Relaxed crystal structures

CsZnF3 (P63/mmc), relaxed in r2SCAN:
{"group": "P6_3/mmc", "cell": {"a": 6.268, "c": 5.277}, "sites": [["Cs", "2c", "1/3", "2/3", 0.25], ["Zn", "2a", 0, 0, 0], ["F", "6h", 0.8568, 0.7136, 0.25]]}

KCdF3 (P4/mbm), relaxed in r2SCAN:
{"group": "P4/mbm", "cell": {"a": 6.05, "c": 4.438}, "sites": [["K", "2c", 0, 0.5, 0.5], ["Cd", "2a", 0, 0, 0], ["F", "2b", 0, 0, 0.5], ["F", "4g", 0.1845, 0.6845, 0]]}

BeAuF3 (I212121), relaxed in r2SCAN:
{"group": "I2_12_12_1", "cell": {"a": 3.951, "b": 4.354, "c": 15.486}, "sites": [["Au", "4a", 0.2383, 0, 0.25], ["Be", "4c", 0, 0.25, 0.0601], ["F", "4b", 0.25, 0.4228, 0], ["F", "8d", 0.21, 0.0267, 0.1179]]}

CsCdF3 (P63/mmc), relaxed in r2SCAN:
{"group": "P6_3/mmc", "cell": {"a": 6.353, "c": 5.889}, "sites": [["Cs", "2c", "1/3", "2/3", 0.25], ["Cd", "2a", 0, 0, 0], ["F", "6h", 0.8473, 0.6946, 0.25]]}

TlBeF3 (Cmc21), relaxed in r2SCAN:
{"group": "Cmc2_1", "cell": {"a": 5.84, "b": 11.48, "c": 4.633}, "sites": [["Tl", "4a", 0, 0.3596, 0.389], ["Be", "4a", 0, 0.0782, 0.3294], ["F", "4a", 0, 0.041, -0.0011], ["F", "8b", 0.2159, 0.1482, 0.3898]]}
